Relaxed structures: Fm-3m NdTe(100) on P-4m2 InGaSb2(001) [zincblende (100)]

2 cells of NdTe(100) on 2 of InGaSb2(001), with [010] along [110]; the film is strained by −0.8% and −0.8% in the plane and +0.4% along its normal. The learned potential PET-MAD placed the film on the substrate, for up to three pairs of terminations. DFT then relaxed up to 6 Å on each side of the interface, with the rest of the substrate held and the rest of the film rigid, and the same atoms of each slab alone.

The interface (8 Ga, 8 In, 8 Nd, 16 Sb and 8 Te atoms), relaxed in r2SCAN+rVV10:
48
Lattice="4.4447 4.4447 0 -4.4447 4.4447 0 0 0 50.4" pbc="T T F"
Ga 2.224 2.224 7.248
Sb -2.216 4.168 7.256
Sb 2.224 4.727 7.26
In 0.003 0.003 9.042
In 0 4.449 9.045
Sb 0.005 2.225 10.776
Sb -0.005 6.671 10.777
Ga -2.222 2.222 12.244
Ga 2.222 2.222 12.244
Sb -2.222 4.445 13.731
Sb 2.222 4.445 13.731
In 0 0 15.439
In 0 4.445 15.439
Sb 0 2.222 17.146
Sb 0 6.667 17.146
Ga -2.222 2.222 18.633
Ga 2.222 2.222 18.633
Sb -2.222 4.445 20.119
Sb 2.222 4.445 20.119
In 0 0 21.827
In 0 4.445 21.827
Sb 0 2.222 23.534
Sb 0 6.667 23.534
Ga -2.222 2.222 25.021
Ga 2.222 2.222 25.021
Sb -2.221 4.447 26.463
Sb 2.223 4.446 26.543
In -4.359 4.46 28.23
In -0.084 4.46 28.232
Sb -0.002 2.237 30.004
Sb -0.007 6.683 30.004
Ga 2.22 4.463 30.192
Nd 2.216 2.312 32.374
Nd 2.216 6.621 32.366
Te -4.397 4.468 33.228
Te -0.061 4.468 33.226
Te -2.234 2.259 36.244
Te 2.21 2.269 36.244
Nd -0.008 0.042 36.355
Nd -0.017 4.487 36.354
Te -0.012 0.053 39.432
Te -0.012 4.497 39.432
Nd -2.235 2.275 39.624
Nd 2.209 2.275 39.624
Nd -0.011 0.058 42.532
Nd -0.011 4.502 42.532
Te -2.234 2.279 43.006
Te 2.211 2.279 43.006

The slab of P-4m2 InGaSb2(001) [zincblende (100)] alone (8 Ga, 8 In and 16 Sb atoms), relaxed in r2SCAN+rVV10:
32
Lattice="4.4447 4.4447 0 -4.4447 4.4447 0 0 0 35.84" pbc="T T F"
Ga 2.224 2.224 6.54
Sb -2.216 4.168 6.548
Sb 2.224 4.727 6.552
In 0.003 0.003 8.334
In 0 4.449 8.337
Sb 0.005 2.225 10.068
Sb -0.005 6.671 10.069
Ga -2.222 2.222 11.537
Ga 2.222 2.222 11.537
Sb -2.222 4.445 13.023
Sb 2.222 4.445 13.023
In 0 0 14.731
In 0 4.445 14.731
Sb 0 2.222 16.438
Sb 0 6.667 16.438
Ga -2.222 2.222 17.925
Ga 2.222 2.222 17.925
Sb -2.222 4.445 19.411
Sb 2.222 4.445 19.411
In 0 0 21.119
In 0 4.445 21.119
Sb 0 2.222 22.826
Sb 0 6.667 22.826
Ga -2.222 2.222 24.313
Ga 2.222 2.222 24.313
Sb -2.22 4.443 25.788
Sb 2.224 4.446 25.788
In -4.442 4.444 27.506
In 0.002 4.442 27.507
Ga -2.22 2.22 29.299
Sb 0.287 2.22 29.315
Sb -0.282 6.666 29.313

The strained slab of Fm-3m NdTe(100) alone (8 Nd and 8 Te atoms), relaxed in r2SCAN+rVV10:
16
Lattice="4.4447 4.4447 0 -4.4447 4.4447 0 0 0 24" pbc="T T F"
Te -0.018 0.139 6.855
Te -0.018 4.584 6.855
Nd -2.24 2.361 7.487
Nd 2.205 2.361 7.487
Nd -0.017 0.138 10.083
Nd -0.017 4.583 10.083
Te -2.239 2.361 10.578
Te 2.206 2.361 10.578
Te -0.017 0.139 13.537
Te -0.017 4.583 13.537
Nd -2.24 2.361 13.729
Nd 2.205 2.361 13.729
Nd -0.015 0.144 16.638
Nd -0.015 4.588 16.638
Te -2.238 2.365 17.111
Te 2.207 2.365 17.111

The interface (8 Ga, 8 In, 8 Nd, 16 Sb and 8 Te atoms), relaxed in r2SCAN+rVV10:
48
Lattice="4.4447 4.4447 0 -4.4447 4.4447 0 0 0 50.4" pbc="T T F"
In -0.002 0.01 7.346
Sb -0.004 2.684 7.497
Sb -0.002 6.226 7.496
Ga -2.228 2.229 9.042
Ga 2.219 2.226 9.041
Sb 2.245 4.449 10.569
Sb -2.244 4.451 10.569
In 0 0 12.267
In 0 4.445 12.267
Sb 0 2.222 13.974
Sb 0 6.667 13.974
Ga -2.222 2.222 15.461
Ga 2.222 2.222 15.461
Sb -2.222 4.445 16.948
Sb 2.222 4.445 16.948
In 0 0 18.655
In 0 4.445 18.655
Sb 0 2.222 20.363
Sb 0 6.667 20.363
Ga -2.222 2.222 21.849
Ga 2.222 2.222 21.849
Sb -2.222 4.445 23.336
Sb 2.222 4.445 23.336
In 0 0 25.044
In 0 4.445 25.044
Sb 0 6.654 26.714
Sb -0.005 2.248 26.788
Ga -2.157 6.669 28.222
Ga 2.152 6.668 28.23
Sb -2.601 4.489 29.764
Sb 2.615 4.484 29.762
In 0.006 3.452 30.209
Nd -2.134 2.246 32.289
Nd 2.139 2.246 32.295
Te 0.003 4.564 33.21
Te 0.003 8.863 33.203
Te -2.213 2.258 36.196
Te 2.219 2.258 36.195
Nd 0.003 0.031 36.33
Nd 0.003 4.482 36.348
Te 0.004 0.041 39.405
Te 0.004 4.486 39.405
Nd -2.219 2.263 39.597
Nd 2.226 2.263 39.597
Nd 0.006 0.046 42.505
Nd 0.006 4.49 42.505
Te -2.217 2.267 42.979
Te 2.227 2.267 42.979

The slab of P-4m2 InGaSb2(001) [zincblende (100)] alone (8 Ga, 8 In and 16 Sb atoms), relaxed in r2SCAN+rVV10:
32
Lattice="4.4447 4.4447 0 -4.4447 4.4447 0 0 0 35.84" pbc="T T F"
In -0.002 0.01 6.619
Sb -0.004 2.684 6.769
Sb -0.002 6.226 6.768
Ga -2.228 2.229 8.314
Ga 2.219 2.226 8.313
Sb 2.245 4.449 9.841
Sb -2.244 4.451 9.841
In 0 0 11.539
In 0 4.445 11.539
Sb 0 2.222 13.247
Sb 0 6.667 13.247
Ga -2.222 2.222 14.733
Ga 2.222 2.222 14.733
Sb -2.222 4.445 16.22
Sb 2.222 4.445 16.22
In 0 0 17.927
In 0 4.445 17.927
Sb 0 2.222 19.635
Sb 0 6.667 19.635
Ga -2.222 2.222 21.122
Ga 2.222 2.222 21.122
Sb -2.222 4.445 22.608
Sb 2.222 4.445 22.608
In 0 0 24.316
In 0 4.445 24.316
Sb -0.004 2.236 26.01
Sb -0.003 6.652 26.01
Ga 2.218 2.221 27.526
Ga 2.219 6.665 27.526
Sb -2.671 4.443 29.098
Sb 2.669 4.442 29.1
In -0.001 4.444 29.378
